Relaxed structures from a DFT study of S at the Σ3 (112)[1-10] symmetric tilt grain boundary in fcc Rh

They can include metastable forms and reference structures, such as a clean host or a free molecule. Learned potentials proposed many of the starting structures, and made any amorphous part.

A slab (Rh128S), relaxed in r2SCAN with the first 24 atoms held:
129
Lattice="5.3749 6.5829 0 -5.3749 6.5829 0 0 0 36.99" pbc="T T F"
Rh -4.706 7.118 16.522
Rh -2.018 7.118 16.522
Rh 0.669 7.118 16.522
Rh 3.356 7.118 16.522
Rh -0.675 2.756 17.149
Rh 2.013 2.756 17.149
Rh -0.675 9.339 17.149
Rh 2.013 9.339 17.149
Rh -2.019 4.884 17.958
Rh 0.669 4.884 17.958
Rh 3.357 4.884 17.958
Rh 0.669 11.467 17.958
Rh 0.669 1.593 19.028
Rh -2.018 8.175 19.028
Rh 0.669 8.175 19.028
Rh 3.356 8.175 19.028
Rh -3.362 6.047 19.837
Rh -0.675 6.047 19.837
Rh 2.013 6.048 19.837
Rh 4.7 6.047 19.837
Rh -2.019 3.826 20.464
Rh 0.669 3.826 20.464
Rh -2.018 10.409 20.464
Rh 0.669 10.409 20.464
Rh -3.362 5.004 6.496
Rh -0.675 5.004 6.496
Rh 2.013 5.004 6.496
Rh -0.675 11.587 6.496
Rh -4.708 7.146 7.215
Rh -2.02 7.146 7.215
Rh 0.667 7.146 7.215
Rh 3.355 7.146 7.215
Rh -0.675 2.737 7.86
Rh 2.012 2.737 7.86
Rh -0.675 9.32 7.86
Rh 2.012 9.32 7.86
Rh -2.019 4.941 8.713
Rh 0.669 4.941 8.714
Rh 3.356 4.941 8.713
Rh 0.669 11.524 8.713
Rh -3.363 7.164 9.509
Rh -0.676 7.164 9.509
Rh 2.012 7.164 9.509
Rh 4.699 7.164 9.509
Rh -2.018 2.762 10.22
Rh 0.669 2.762 10.22
Rh -2.018 9.345 10.22
Rh 0.669 9.345 10.22
Rh -3.362 4.943 11.011
Rh -0.674 4.943 11.012
Rh 2.013 4.943 11.012
Rh -0.674 11.526 11.011
Rh -4.706 7.135 11.808
Rh -2.018 7.136 11.808
Rh 0.669 7.136 11.808
Rh 3.357 7.136 11.808
Rh -0.674 2.758 12.543
Rh 2.013 2.758 12.543
Rh -0.674 9.341 12.543
Rh 2.013 9.341 12.543
Rh -2.018 4.954 13.348
Rh 0.669 4.954 13.348
Rh 3.356 4.954 13.348
Rh 0.669 11.537 13.348
Rh -3.362 7.141 14.148
Rh -0.675 7.141 14.149
Rh 2.013 7.141 14.149
Rh 4.7 7.141 14.148
Rh -2.018 2.743 14.848
Rh 0.669 2.742 14.849
Rh -2.018 9.325 14.848
Rh 0.669 9.326 14.849
Rh -3.362 4.951 15.678
Rh -0.675 4.951 15.678
Rh 2.013 4.951 15.679
Rh -0.674 11.534 15.678
Rh -0.674 1.659 21.306
Rh -3.362 8.243 21.307
Rh -0.675 8.242 21.308
Rh 2.012 8.242 21.309
Rh -4.706 6.031 22.134
Rh -2.016 6.032 22.137
Rh 0.669 6.032 22.138
Rh 3.354 6.033 22.137
Rh -0.675 3.847 22.841
Rh 2.012 3.847 22.841
Rh -0.677 10.428 22.84
Rh 2.014 10.428 22.84
Rh 0.668 1.662 23.639
Rh -2.019 8.241 23.639
Rh 0.668 8.243 23.637
Rh 3.356 8.241 23.639
Rh -3.37 6.044 24.431
Rh -0.68 6.046 24.443
Rh 2.017 6.046 24.442
Rh 4.708 6.044 24.431
Rh -2.019 3.839 25.181
Rh 0.668 3.839 25.185
Rh -2.019 10.423 25.181
Rh 0.668 10.425 25.181
Rh -0.673 1.647 25.974
Rh -3.365 8.229 25.974
Rh -0.677 8.233 25.974
Rh 2.014 8.233 25.974
Rh 0.668 6.046 26.744
Rh -4.707 6.049 26.762
Rh -2.022 6.055 26.762
Rh 3.357 6.055 26.762
Rh -0.677 3.873 27.493
Rh 2.011 3.872 27.493
Rh -0.678 10.452 27.484
Rh 2.012 10.453 27.485
Rh 0.668 8.235 28.25
Rh 0.668 1.649 28.281
Rh -2.02 8.233 28.274
Rh 3.356 8.235 28.274
Rh -3.37 6.014 29.12
Rh -0.698 6.018 29.125
Rh 2.033 6.018 29.123
Rh 4.703 6.014 29.12
Rh -2.04 3.838 29.78
Rh 0.668 3.811 29.828
Rh -2.001 10.421 29.778
Rh 0.667 10.434 29.783
Rh -0.682 1.691 30.493
Rh -3.357 8.274 30.493
Rh -0.689 8.28 30.531
Rh 2.024 8.28 30.531
S 0.667 6.414 30.988

A slab (Rh128S), relaxed in r2SCAN with the first 24 atoms held:
129
Lattice="5.3749 6.5829 0 -5.3749 6.5829 0 0 0 36.99" pbc="T T F"
Rh -4.706 7.118 16.522
Rh -2.018 7.118 16.522
Rh 0.669 7.118 16.522
Rh 3.356 7.118 16.522
Rh -0.675 2.756 17.149
Rh 2.013 2.756 17.149
Rh -0.675 9.339 17.149
Rh 2.013 9.339 17.149
Rh -2.019 4.884 17.958
Rh 0.669 4.884 17.958
Rh 3.357 4.884 17.958
Rh 0.669 11.467 17.958
Rh 0.669 1.593 19.028
Rh -2.018 8.175 19.028
Rh 0.669 8.175 19.028
Rh 3.356 8.175 19.028
Rh -3.362 6.047 19.837
Rh -0.675 6.047 19.837
Rh 2.013 6.048 19.837
Rh 4.7 6.047 19.837
Rh -2.019 3.826 20.464
Rh 0.669 3.826 20.464
Rh -2.018 10.409 20.464
Rh 0.669 10.409 20.464
S 0.669 6.097 5.145
Rh -0.753 4.942 6.422
Rh 2.089 4.94 6.423
Rh -3.38 5.002 6.494
Rh -0.658 11.585 6.493
Rh 0.668 7.2 7.128
Rh -4.708 7.146 7.214
Rh -2.055 7.152 7.224
Rh 3.39 7.153 7.223
Rh -0.665 2.748 7.873
Rh 2.002 2.748 7.872
Rh -0.684 9.324 7.859
Rh 2.019 9.324 7.859
Rh -2.009 4.947 8.715
Rh 0.668 4.928 8.721
Rh 3.346 4.946 8.716
Rh 0.668 11.526 8.715
Rh -3.354 7.156 9.51
Rh -0.666 7.159 9.482
Rh 2.002 7.159 9.482
Rh 4.69 7.156 9.51
Rh -2.022 2.764 10.216
Rh 0.669 2.755 10.225
Rh -2.016 9.346 10.216
Rh 0.669 9.342 10.216
Rh -3.37 4.942 11.027
Rh -0.679 4.948 11.009
Rh 2.017 4.948 11.009
Rh -0.667 11.524 11.026
Rh -4.706 7.138 11.803
Rh -2.021 7.137 11.811
Rh 0.669 7.134 11.798
Rh 3.358 7.137 11.812
Rh -0.674 2.759 12.54
Rh 2.013 2.759 12.54
Rh -0.675 9.336 12.541
Rh 2.013 9.336 12.541
Rh -2.015 4.951 13.347
Rh 0.669 4.953 13.345
Rh 3.352 4.951 13.347
Rh 0.668 11.536 13.346
Rh -3.36 7.141 14.148
Rh -0.672 7.139 14.147
Rh 2.01 7.139 14.147
Rh 4.698 7.141 14.148
Rh -2.019 2.741 14.848
Rh 0.669 2.743 14.849
Rh -2.018 9.324 14.849
Rh 0.669 9.325 14.85
Rh -3.363 4.952 15.676
Rh -0.675 4.95 15.678
Rh 2.013 4.95 15.678
Rh -0.673 11.534 15.676
Rh -0.675 1.659 21.308
Rh -3.362 8.242 21.308
Rh -0.675 8.241 21.308
Rh 2.013 8.242 21.308
Rh -4.706 6.032 22.138
Rh -2.019 6.033 22.138
Rh 0.669 6.032 22.138
Rh 3.356 6.033 22.138
Rh -0.675 3.848 22.839
Rh 2.012 3.848 22.839
Rh -0.675 10.43 22.838
Rh 2.012 10.43 22.838
Rh 0.668 1.661 23.639
Rh -2.019 8.243 23.639
Rh 0.669 8.243 23.639
Rh 3.356 8.243 23.639
Rh -3.362 6.047 24.445
Rh -0.675 6.047 24.445
Rh 2.013 6.047 24.445
Rh 4.7 6.047 24.445
Rh -2.019 3.841 25.18
Rh 0.669 3.841 25.18
Rh -2.019 10.424 25.18
Rh 0.669 10.424 25.18
Rh -0.675 1.649 25.976
Rh -3.362 8.232 25.976
Rh -0.675 8.232 25.976
Rh 2.013 8.232 25.976
Rh -4.706 6.051 26.768
Rh -2.019 6.051 26.768
Rh 0.668 6.051 26.768
Rh 3.356 6.051 26.768
Rh -0.676 3.869 27.479
Rh 2.011 3.869 27.479
Rh -0.676 10.452 27.479
Rh 2.011 10.452 27.479
Rh 0.668 1.646 28.275
Rh -2.019 8.229 28.275
Rh 0.668 8.229 28.275
Rh 3.355 8.229 28.275
Rh -3.363 6.025 29.128
Rh -0.676 6.025 29.128
Rh 2.011 6.025 29.128
Rh 4.699 6.025 29.128
Rh -2.021 3.851 29.773
Rh 0.667 3.851 29.773
Rh -2.021 10.434 29.773
Rh 0.667 10.434 29.773
Rh -0.676 1.709 30.492
Rh -3.363 8.292 30.492
Rh -0.676 8.292 30.492
Rh 2.012 8.292 30.492

A slab (Rh128S), relaxed in r2SCAN with the first 24 atoms held:
129
Lattice="5.3749 6.5829 0 -5.3749 6.5829 0 0 0 36.99" pbc="T T F"
Rh -4.706 7.118 16.522
Rh -2.018 7.118 16.522
Rh 0.669 7.118 16.522
Rh 3.356 7.118 16.522
Rh -0.675 2.756 17.149
Rh 2.013 2.756 17.149
Rh -0.675 9.339 17.149
Rh 2.013 9.339 17.149
Rh -2.019 4.884 17.958
Rh 0.669 4.884 17.958
Rh 3.357 4.884 17.958
Rh 0.669 11.467 17.958
Rh 0.669 1.593 19.028
Rh -2.018 8.175 19.028
Rh 0.669 8.175 19.028
Rh 3.356 8.175 19.028
Rh -3.362 6.047 19.837
Rh -0.675 6.047 19.837
Rh 2.013 6.048 19.837
Rh 4.7 6.047 19.837
Rh -2.019 3.826 20.464
Rh 0.669 3.826 20.464
Rh -2.018 10.409 20.464
Rh 0.669 10.409 20.464
S -3.364 8.341 5.831
Rh -3.363 4.921 6.492
Rh -0.654 4.979 6.489
Rh 2.012 5.031 6.471
Rh -0.697 11.562 6.489
Rh -4.753 7.121 7.109
Rh -1.974 7.12 7.109
Rh 0.673 7.15 7.206
Rh 3.347 7.149 7.206
Rh 2.013 2.774 7.837
Rh -0.716 2.75 7.882
Rh -0.635 9.334 7.884
Rh 2.012 9.318 7.873
Rh -2.022 4.944 8.714
Rh 0.667 4.944 8.714
Rh 3.355 4.945 8.714
Rh 0.672 11.527 8.714
Rh -3.363 7.148 9.51
Rh -0.691 7.163 9.49
Rh 2.011 7.157 9.504
Rh 4.714 7.163 9.489
Rh -2.016 2.745 10.236
Rh 0.669 2.756 10.216
Rh -2.019 9.34 10.217
Rh 0.666 9.328 10.236
Rh -3.362 4.94 11.008
Rh -0.672 4.941 11.01
Rh 2.013 4.938 11.011
Rh -0.678 11.525 11.009
Rh -4.711 7.138 11.802
Rh -2.014 7.138 11.802
Rh 0.674 7.134 11.814
Rh 3.351 7.134 11.814
Rh 2.013 2.756 12.539
Rh 2.013 9.343 12.546
Rh -0.679 2.757 12.552
Rh -0.671 9.34 12.553
Rh 0.667 4.95 13.347
Rh 3.358 4.95 13.347
Rh -2.019 4.953 13.344
Rh 0.67 11.536 13.344
Rh -3.362 7.137 14.144
Rh -0.679 7.138 14.147
Rh 2.013 7.138 14.146
Rh 4.704 7.138 14.147
Rh -2.017 2.742 14.852
Rh 0.672 2.738 14.85
Rh -2.021 9.322 14.85
Rh 0.668 9.324 14.852
Rh -3.362 4.95 15.678
Rh -0.675 4.951 15.678
Rh 2.013 4.952 15.678
Rh -0.674 11.533 15.677
Rh -0.675 1.659 21.308
Rh -3.362 8.242 21.307
Rh -0.674 8.242 21.308
Rh 2.013 8.242 21.308
Rh -4.706 6.033 22.138
Rh -2.019 6.033 22.138
Rh 0.669 6.032 22.137
Rh 3.356 6.032 22.138
Rh -0.675 3.848 22.838
Rh 2.013 3.848 22.838
Rh -0.675 10.431 22.838
Rh 2.012 10.431 22.838
Rh 0.669 1.661 23.638
Rh -2.019 8.244 23.638
Rh 0.669 8.244 23.639
Rh 3.356 8.244 23.639
Rh -3.362 6.048 24.444
Rh -0.675 6.048 24.444
Rh 2.013 6.048 24.444
Rh 4.7 6.048 24.444
Rh -2.019 3.842 25.179
Rh 0.669 3.842 25.179
Rh -2.019 10.425 25.179
Rh 0.669 10.425 25.179
Rh -0.675 1.65 25.976
Rh -3.362 8.233 25.975
Rh -0.675 8.233 25.976
Rh 2.013 8.233 25.976
Rh -4.706 6.052 26.767
Rh -2.019 6.052 26.767
Rh 0.668 6.052 26.767
Rh 3.356 6.052 26.767
Rh -0.676 3.87 27.478
Rh 2.011 3.871 27.478
Rh -0.676 10.453 27.478
Rh 2.011 10.453 27.478
Rh 0.668 1.647 28.274
Rh -2.019 8.23 28.274
Rh 0.668 8.23 28.274
Rh 3.356 8.23 28.274
Rh -3.363 6.026 29.127
Rh -0.676 6.026 29.127
Rh 2.011 6.026 29.127
Rh 4.699 6.026 29.127
Rh -2.021 3.852 29.772
Rh 0.667 3.852 29.772
Rh -2.021 10.435 29.772
Rh 0.667 10.435 29.772
Rh -0.676 1.71 30.491
Rh -3.363 8.293 30.491
Rh -0.676 8.293 30.491
Rh 2.012 8.293 30.491
